Relaxed structures: P63mc AlN(0001)B on P-3m1 SrMg2N2(0001)

4 cells of AlN(0001)B on 3 of SrMg2N2(0001), with [2-1-10] along [1-100]; the film is strained by +0.6% and +0.6% in the plane and −0.4% along its normal. The learned potential PET-MAD placed the film on the substrate, for up to three pairs of terminations. DFT then relaxed up to 6 Å on each side of the interface, with the rest of the substrate held and the rest of the film rigid, and the same atoms of each slab alone.

The interface (36 Al, 18 Mg, 54 N and 9 Sr atoms), relaxed in r2SCAN+rVV10:
117
Lattice="0 6.24 0 -5.404 -3.12 0 0 0 53.76" pbc="T T F"
Mg -3.603 -2.079 6.988
Mg -1.802 1.041 6.988
Mg -0.001 4.161 6.988
N -1.802 -1.041 7.572
N -3.603 2.079 7.572
N 0 2.079 7.572
Sr -5.395 -3.114 9.341
Sr -3.594 0.006 9.341
Sr -1.792 3.126 9.341
N -5.402 1.04 11.132
N -1.799 1.04 11.132
N -3.601 4.16 11.132
Mg -1.801 -1.04 11.682
Mg -3.603 2.08 11.682
Mg 0 2.08 11.682
Mg -3.603 -2.08 13.336
Mg -1.801 1.04 13.336
Mg 0 4.16 13.336
N -1.801 -1.04 13.897
N -3.603 2.08 13.897
N 0 2.08 13.897
Sr -3.603 0 15.676
Sr 0 0 15.676
Sr -1.801 3.12 15.676
N -3.603 -2.08 17.454
N -1.801 1.04 17.454
N 0 4.16 17.454
Mg -1.801 -1.04 18.016
Mg -3.603 2.08 18.016
Mg 0 2.08 18.016
Mg -1.782 1.054 19.663
Mg -3.599 4.136 19.663
Mg -0.022 4.169 19.663
N -3.611 2.092 20.249
N -0.005 2.066 20.25
N -1.786 5.201 20.25
Sr -3.604 0.001 21.844
Sr 0 0 22.066
Sr -1.803 3.121 22.083
N -3.464 -1.767 23.838
N -5.214 0.761 23.836
N -2.149 1.015 23.838
Al -3.609 0.004 24.649
Mg -0.563 1.861 24.796
Mg -3.516 2.677 24.797
Mg -1.337 4.83 24.796
N -3.61 0.005 26.572
N -0.863 1.597 26.768
N -3.603 3.071 26.768
N -0.957 4.707 26.767
Al -4.473 -1.583 27.306
Al -1.802 0.051 27.305
Al -4.552 1.548 27.306
Al -1.808 3.125 27.352
N -4.49 -1.551 29.204
N -1.821 0.022 29.203
N -4.518 1.546 29.204
N -1.808 3.125 29.236
Al -3.609 0.006 29.809
Al -0.898 1.571 29.791
Al -3.609 3.115 29.791
Al -0.917 4.691 29.791
N -3.609 0.005 31.692
N -0.907 1.565 31.692
N -3.609 3.125 31.692
N -0.907 4.685 31.692
Al -4.51 -1.554 32.27
Al -1.808 0.006 32.27
Al -4.51 1.566 32.27
Al -1.808 3.126 32.27
N -4.51 -1.554 34.17
N -1.808 0.006 34.17
N -4.51 1.566 34.17
N -1.808 3.126 34.17
Al -3.609 0.006 34.748
Al -0.907 1.566 34.748
Al -3.609 3.126 34.748
Al -0.907 4.686 34.748
N -3.609 0.005 36.647
N -0.907 1.565 36.647
N -3.609 3.125 36.647
N -0.907 4.685 36.647
Al -4.51 -1.554 37.225
Al -1.808 0.006 37.225
Al -4.51 1.566 37.225
Al -1.808 3.126 37.225
N -4.51 -1.554 39.124
N -1.808 0.006 39.124
N -4.51 1.566 39.124
N -1.808 3.126 39.124
Al -3.609 0.006 39.702
Al -0.907 1.566 39.702
Al -3.609 3.126 39.702
Al -0.907 4.686 39.702
N -3.609 0.005 41.602
N -0.907 1.565 41.602
N -3.609 3.125 41.602
N -0.907 4.685 41.602
Al -4.51 -1.554 42.18
Al -1.808 0.006 42.18
Al -4.51 1.566 42.18
Al -1.808 3.126 42.18
N -1.81 3.124 44.044
N -4.51 -1.553 44.093
N -1.812 0.004 44.092
N -4.51 1.562 44.093
Al -3.61 0.005 44.571
Al -0.932 1.605 44.694
Al -3.564 3.125 44.696
Al -0.932 4.644 44.696
N -0.885 1.518 46.549
N -0.884 4.73 46.549
N -3.611 0.003 46.582
N -3.669 3.124 46.55
Al -4.531 -1.583 46.79
Al -1.776 0.004 46.791
Al -4.53 1.593 46.79

The strained slab of P63mc AlN(0001)B alone (36 Al and 36 N atoms), relaxed in r2SCAN+rVV10:
72
Lattice="0 6.24 0 -5.404 -3.12 0 0 0 34.56" pbc="T T F"
Al -0.006 3.129 6.765
N -3.738 0.009 7.639
N -0.842 1.681 7.639
N -0.842 4.577 7.64
N -3.609 3.129 7.85
Al -1.808 0.009 8.032
Al -4.458 -1.639 8.372
Al -4.458 1.658 8.372
Al -1.91 3.129 8.372
N -1.807 0.009 10.043
N -4.514 -1.543 10.24
N -4.514 1.562 10.24
N -1.799 3.129 10.24
Al -3.596 0.009 10.764
Al -0.913 1.558 10.765
Al -3.609 3.129 10.785
Al -0.913 4.7 10.765
N -3.609 0.008 12.668
N -0.907 1.568 12.668
N -3.609 3.128 12.668
N -0.907 4.689 12.668
Al -4.51 -1.551 13.246
Al -1.808 0.009 13.246
Al -4.51 1.569 13.246
Al -1.808 3.129 13.246
N -4.51 -1.551 15.146
N -1.808 0.009 15.146
N -4.51 1.569 15.146
N -1.808 3.129 15.146
Al -3.608 0.009 15.723
Al -0.906 1.569 15.723
Al -3.608 3.129 15.723
Al -0.906 4.689 15.723
N -3.609 0.008 17.623
N -0.907 1.568 17.623
N -3.609 3.128 17.623
N -0.907 4.689 17.623
Al -4.51 -1.551 18.201
Al -1.808 0.009 18.201
Al -4.51 1.569 18.201
Al -1.808 3.129 18.201
N -4.51 -1.551 20.1
N -1.808 0.009 20.1
N -4.51 1.569 20.1
N -1.808 3.129 20.1
Al -3.608 0.009 20.678
Al -0.906 1.569 20.678
Al -3.608 3.129 20.678
Al -0.906 4.689 20.678
N -3.609 0.008 22.578
N -0.907 1.568 22.578
N -3.609 3.128 22.578
N -0.907 4.689 22.578
Al -4.51 -1.551 23.155
Al -1.808 0.009 23.155
Al -4.51 1.569 23.155
Al -1.808 3.129 23.155
N -1.809 3.127 25.02
N -4.51 -1.55 25.069
N -1.811 0.007 25.068
N -4.51 1.565 25.069
Al -3.609 0.008 25.547
Al -0.931 1.608 25.67
Al -3.563 3.128 25.672
Al -0.931 4.647 25.672
N -0.884 1.522 27.525
N -3.668 3.127 27.526
N -0.883 4.733 27.525
N -3.611 0.006 27.558
Al -4.53 -1.58 27.766
Al -1.776 0.007 27.767
Al -4.53 1.596 27.766

The interface (36 Al, 18 Mg, 54 N and 9 Sr atoms), relaxed in r2SCAN+rVV10:
117
Lattice="0 6.24 0 -5.404 -3.12 0 0 0 56" pbc="T T F"
Mg -3.603 -2.079 7.416
Mg -1.802 1.041 7.416
Mg -0.001 4.161 7.416
N -1.802 -1.041 8
N -3.603 2.079 8
N 0 2.079 8
Sr -5.395 -3.114 9.77
Sr -3.594 0.006 9.77
Sr -1.792 3.126 9.77
N -5.402 1.04 11.561
N -1.799 1.04 11.561
N -3.601 4.16 11.561
Mg -1.801 -1.04 12.11
Mg -3.603 2.08 12.11
Mg 0 2.08 12.11
Mg -3.603 -2.08 13.764
Mg -1.801 1.04 13.764
Mg 0 4.16 13.764
N -1.801 -1.04 14.325
N -3.603 2.08 14.325
N 0 2.08 14.325
Sr -3.603 0 16.104
Sr 0 0 16.104
Sr -1.801 3.12 16.104
N -3.603 -2.08 17.883
N -1.801 1.04 17.883
N 0 4.16 17.883
Mg -1.801 -1.04 18.444
Mg -3.603 2.08 18.444
Mg 0 2.08 18.444
Mg -3.603 -2.08 20.112
Mg -1.801 1.04 20.085
Mg 0 4.16 20.084
N -1.797 -1.037 20.66
N -3.603 2.075 20.66
N -0.005 2.082 20.661
Sr -3.604 0.088 22.421
Sr -1.725 3.077 22.42
Sr -0.076 6.195 22.421
N -1.803 1.04 24.03
N -0.001 4.161 24.029
Mg -1.224 -0.697 25.185
Mg -3.597 1.409 25.187
Mg -0.587 2.41 25.186
N -3.61 -2.084 27.046
N -0.922 -0.53 27.132
N -3.608 1.052 27.131
N -0.895 2.588 27.131
Al -4.484 -0.527 27.674
Al -1.808 1.037 27.702
Al -4.521 2.621 27.674
Al -1.825 4.135 27.673
N -4.502 -0.525 29.582
N -1.808 1.037 29.596
N -4.513 2.605 29.582
N -1.814 4.15 29.582
Al -3.611 1.041 30.149
Al -0.903 2.595 30.149
Al -0.911 5.713 30.149
Al -3.61 -2.083 30.159
N -3.61 -2.083 32.059
N -3.611 1.037 32.054
N -0.906 2.597 32.054
N -0.908 5.715 32.054
Al -4.511 -0.523 32.627
Al -1.808 1.036 32.627
Al -4.511 2.596 32.627
Al -1.808 4.157 32.627
N -4.511 -0.523 34.526
N -1.808 1.037 34.526
N -4.511 2.597 34.526
N -1.808 4.157 34.526
Al -3.609 -2.084 35.104
Al -0.907 -0.524 35.104
Al -3.609 1.036 35.104
Al -0.907 2.596 35.104
N -3.61 -2.084 37.003
N -0.908 -0.524 37.003
N -3.61 1.036 37.003
N -0.908 2.596 37.003
Al -4.511 -0.523 37.581
Al -1.808 1.036 37.581
Al -4.511 2.596 37.581
Al -1.808 4.157 37.581
N -4.511 -0.523 39.48
N -1.808 1.037 39.48
N -4.511 2.597 39.48
N -1.808 4.157 39.48
Al -3.609 -2.084 40.058
Al -0.907 -0.524 40.058
Al -3.609 1.036 40.058
Al -0.907 2.596 40.058
N -3.61 -2.084 41.958
N -0.908 -0.524 41.958
N -3.61 1.036 41.958
N -0.908 2.596 41.958
Al -4.511 -0.523 42.536
Al -1.808 1.036 42.536
Al -4.511 2.596 42.536
Al -1.808 4.157 42.536
N -4.542 -0.525 44.439
N -1.795 1.061 44.439
N -4.511 2.595 44.425
N -1.795 4.13 44.439
Al -3.598 -2.062 44.954
Al -0.934 -0.525 44.954
Al -3.598 1.012 44.955
Al -0.909 2.595 45.182
N -3.628 1.061 46.824
N -3.628 4.128 46.822
N -0.88 5.714 46.822
Al -4.513 2.595 47.014
N -0.911 2.594 47.281
Al -4.291 -0.525 47.646
Al -1.92 0.844 47.644
Al -1.921 4.346 47.644
N -2.71 -0.527 48.722

The strained slab of P63mc AlN(0001)B alone (36 Al and 36 N atoms), relaxed in r2SCAN+rVV10:
72
Lattice="0 6.24 0 -5.404 -3.12 0 0 0 34.56" pbc="T T F"
N -0.92 -0.503 6.536
N -3.589 1.038 6.537
N -0.92 2.579 6.536
Al -4.627 -0.322 7.03
Al -1.809 1.038 6.967
Al -4.627 2.398 7.03
Al -1.579 4.158 7.03
N -4.498 -0.543 8.902
N -1.809 1.039 8.936
N -4.498 2.621 8.902
N -1.835 4.159 8.902
Al -3.61 -2.081 9.493
Al -0.923 -0.496 9.456
Al -3.582 1.039 9.456
Al -0.923 2.574 9.456
N -3.61 -2.081 11.379
N -3.615 1.04 11.366
N -0.906 2.604 11.366
N -0.906 5.715 11.366
Al -4.511 -0.52 11.944
Al -1.809 1.04 11.944
Al -4.511 2.599 11.944
Al -1.809 4.16 11.944
N -4.511 -0.52 13.843
N -1.809 1.04 13.843
N -4.511 2.6 13.843
N -1.809 4.16 13.843
Al -3.61 -2.081 14.421
Al -0.908 -0.521 14.421
Al -3.61 1.039 14.421
Al -0.908 2.599 14.421
N -3.61 -2.081 16.32
N -0.908 -0.521 16.32
N -3.61 1.039 16.32
N -0.908 2.599 16.32
Al -4.511 -0.52 16.898
Al -1.809 1.04 16.898
Al -4.511 2.599 16.898
Al -1.809 4.16 16.898
N -4.511 -0.52 18.798
N -1.809 1.04 18.798
N -4.511 2.6 18.798
N -1.809 4.16 18.798
Al -3.61 -2.081 19.376
Al -0.908 -0.521 19.376
Al -3.61 1.039 19.376
Al -0.908 2.599 19.376
N -3.61 -2.081 21.275
N -0.908 -0.521 21.275
N -3.61 1.039 21.275
N -0.908 2.599 21.275
Al -4.511 -0.52 21.853
Al -1.809 1.04 21.853
Al -4.511 2.599 21.853
Al -1.809 4.16 21.853
N -4.512 2.598 23.743
N -4.542 -0.522 23.757
N -1.795 1.064 23.757
N -1.795 4.133 23.757
Al -3.598 -2.059 24.271
Al -0.935 -0.522 24.271
Al -3.599 1.015 24.272
Al -0.909 2.598 24.499
N -3.628 1.064 26.141
N -3.628 4.131 26.14
N -0.88 5.717 26.14
Al -4.513 2.598 26.331
N -0.911 2.597 26.598
Al -4.292 -0.522 26.963
Al -1.921 0.847 26.961
Al -1.921 4.348 26.962
N -2.71 -0.524 28.04
